Relaxed crystal structures

Sr3LaZnRuO8 (Amm2), relaxed in r2SCAN+rVV10:
{"group": "Amm2", "cell": {"a": 5.545, "b": 5.522, "c": 12.534}, "sites": [["Sr", "2a", 0, 0, 0], ["Sr", "2a", 0, 0, 0.2843], ["Sr", "2b", 0.5, 0, 0.4975], ["La", "2b", 0.5, 0, 0.7843], ["Zn", "2b", 0.5, 0, 0.14], ["Ru", "2a", 0, 0, 0.6394], ["O", "2a", 0, 0, 0.4825], ["O", "2a", 0, 0, 0.8024], ["O", "2b", 0.5, 0, 0.3088], ["O", "2b", 0.5, 0, 0.9644], ["O", "8f", 0.2455, 0.2429, 0.6431]]}

ZnMnSi2O6 (C2/c), relaxed in r2SCAN+rVV10:
{"group": "C2/c", "cell": {"a": 9.755, "b": 9.314, "c": 5.319, "beta": 110.43}, "sites": [["Zn", "4e", 0, 0.2381, 0.25], ["Mn", "4e", 0, 0.8953, 0.25], ["Si", "8f", 0.1954, 0.4169, 0.7236], ["O", "8f", 0.1189, 0.2643, 0.6175], ["O", "8f", 0.1264, 0.0861, 0.1606], ["O", "8f", 0.1431, 0.4715, 0.9689]]}

LiZn2V3O8 (C2/m), relaxed in r2SCAN+rVV10:
{"group": "C2/m", "cell": {"a": 10.156, "b": 5.861, "c": 5.908, "beta": 126.75}, "sites": [["Li", "2a", 0, 0, 0], ["Zn", "4i", 0.376, 0, 0.6186], ["V", "2c", 0, 0, 0.5], ["V", "4e", 0.25, 0.25, 0], ["O", "4i", 0.2487, 0, 0.2149], ["O", "4i", 0.2484, 0, 0.7668], ["O", "8j", 0.0171, 0.2316, 0.7527]]}

ZnFe2O4 (Fd-3m), relaxed in r2SCAN+rVV10:
{"group": "Fd-3m", "origin": 2, "cell": {"a": 8.4}, "sites": [["Zn", "8a", 0.125, 0.125, 0.125], ["Fe", "16d", 0.5, 0.5, 0.5], ["O", "32e", 0.2602, 0.2602, 0.2602]]}

Zn2MnTa2O8 (C2/c), relaxed in r2SCAN+rVV10:
{"group": "C2/c", "cell": {"a": 19.19, "b": 5.898, "c": 5.222, "beta": 90.22}, "sites": [["Zn", "8f", 0.2202, 0.1528, 0.2366], ["Mn", "4e", 0, 0.1517, 0.25], ["Ta", "8f", 0.1166, 0.3407, 0.7371], ["O", "8f", 0.0605, 0.1238, 0.5912], ["O", "8f", 0.0706, 0.3892, 0.0696], ["O", "8f", 0.1807, 0.3983, 0.4383], ["O", "8f", 0.1937, 0.1457, 0.8667]]}

ZnFeCrO4 (Imma), relaxed in r2SCAN+rVV10:
{"group": "Imma", "cell": {"a": 5.901, "b": 5.928, "c": 8.32}, "sites": [["Zn", "4e", 0, 0.25, 0.627], ["Fe", "4c", 0.25, 0.25, 0.25], ["Cr", "4a", 0, 0, 0], ["O", "8h", 0, 0.0189, 0.2377], ["O", "8i", 0.225, 0.25, 0.007]]}

ZnNiSi2O6 (C2/c), relaxed in r2SCAN+rVV10:
{"group": "C2/c", "cell": {"a": 9.601, "b": 8.929, "c": 5.224, "beta": 109.61}, "sites": [["Zn", "4e", 0, 0.2431, 0.25], ["Ni", "4e", 0, 0.9048, 0.25], ["Si", "8f", 0.1971, 0.4135, 0.7415], ["O", "8f", 0.1217, 0.2549, 0.6278], ["O", "8f", 0.1226, 0.0833, 0.1474], ["O", "8f", 0.1415, 0.4661, 0.9905]]}

ZnFeSi2O6 (C2/c), relaxed in r2SCAN+rVV10:
{"group": "C2/c", "cell": {"a": 9.639, "b": 9.145, "c": 5.282, "beta": 109.63}, "sites": [["Zn", "4e", 0, 0.2415, 0.25], ["Fe", "4e", 0, 0.9008, 0.25], ["Si", "8f", 0.1955, 0.4156, 0.7295], ["O", "8f", 0.1182, 0.2603, 0.6228], ["O", "8f", 0.1252, 0.0845, 0.1603], ["O", "8f", 0.1412, 0.4704, 0.9754]]}

ZnNiTe3O8 (C2), relaxed in r2SCAN+rVV10:
{"group": "C2", "cell": {"a": 12.422, "b": 5.166, "c": 11.549, "beta": 98.86}, "sites": [["Zn", "4c", 0.2305, 0, 0.098], ["Ni", "4c", 0.2342, 0.6104, 0.6052], ["Te", "2a", 0, 0.6384, 0], ["Te", "2b", 0, 0.9753, 0.5], ["Te", "4c", 0.1327, 0.9926, 0.7999], ["Te", "4c", 0.1359, 0.6071, 0.3095], ["O", "4c", 0.0806, 0.8689, 0.1054], ["O", "4c", 0.0815, 0.7418, 0.6037], ["O", "4c", 0.1131, 0.6698, 0.8846], ["O", "4c", 0.1133, 0.9399, 0.3839], ["O", "4c", 0.1984, 0.4393, 0.4488], ["O", "4c", 0.1999, 0.1588, 0.9377], ["O", "4c", 0.2312, 0.2796, 0.7135], ["O", "4c", 0.2372, 0.3041, 0.2267]]}

Ca3ZnMnO6 (R-3c), relaxed in r2SCAN+rVV10:
{"group": "R-3c", "cell": {"a": 9.07, "c": 10.555}, "sites": [["Ca", "18e", 0.3633, 0, 0.25], ["Zn", "6a", 0, 0, 0.25], ["Mn", "6b", 0, 0, 0], ["O", "36f", 0.0245, 0.1789, 0.3925]]}

Ca2MnO4 (Cmce), relaxed in r2SCAN+rVV10:
{"group": "Cmce", "cell": {"a": 12.026, "b": 5.144, "c": 5.144}, "sites": [["Mn", "4a", 0, 0, 0], ["Ca", "8d", 0.3514, 0, 0], ["O", "8d", 0.1612, 0, 0], ["O", "8f", 0, 0.2064, 0.2937]]}

Zn2Ta2VO8 (C2/c), relaxed in r2SCAN+rVV10:
{"group": "C2/c", "cell": {"a": 18.967, "b": 5.887, "c": 5.211, "beta": 90.41}, "sites": [["Zn", "8f", 0.2197, 0.1534, 0.2631], ["Ta", "8f", 0.1151, 0.3419, 0.7583], ["V", "4e", 0, 0.1373, 0.25], ["O", "8f", 0.0593, 0.1241, 0.91], ["O", "8f", 0.069, 0.384, 0.4215], ["O", "8f", 0.1798, 0.4, 0.0599], ["O", "8f", 0.1929, 0.1453, 0.6321]]}
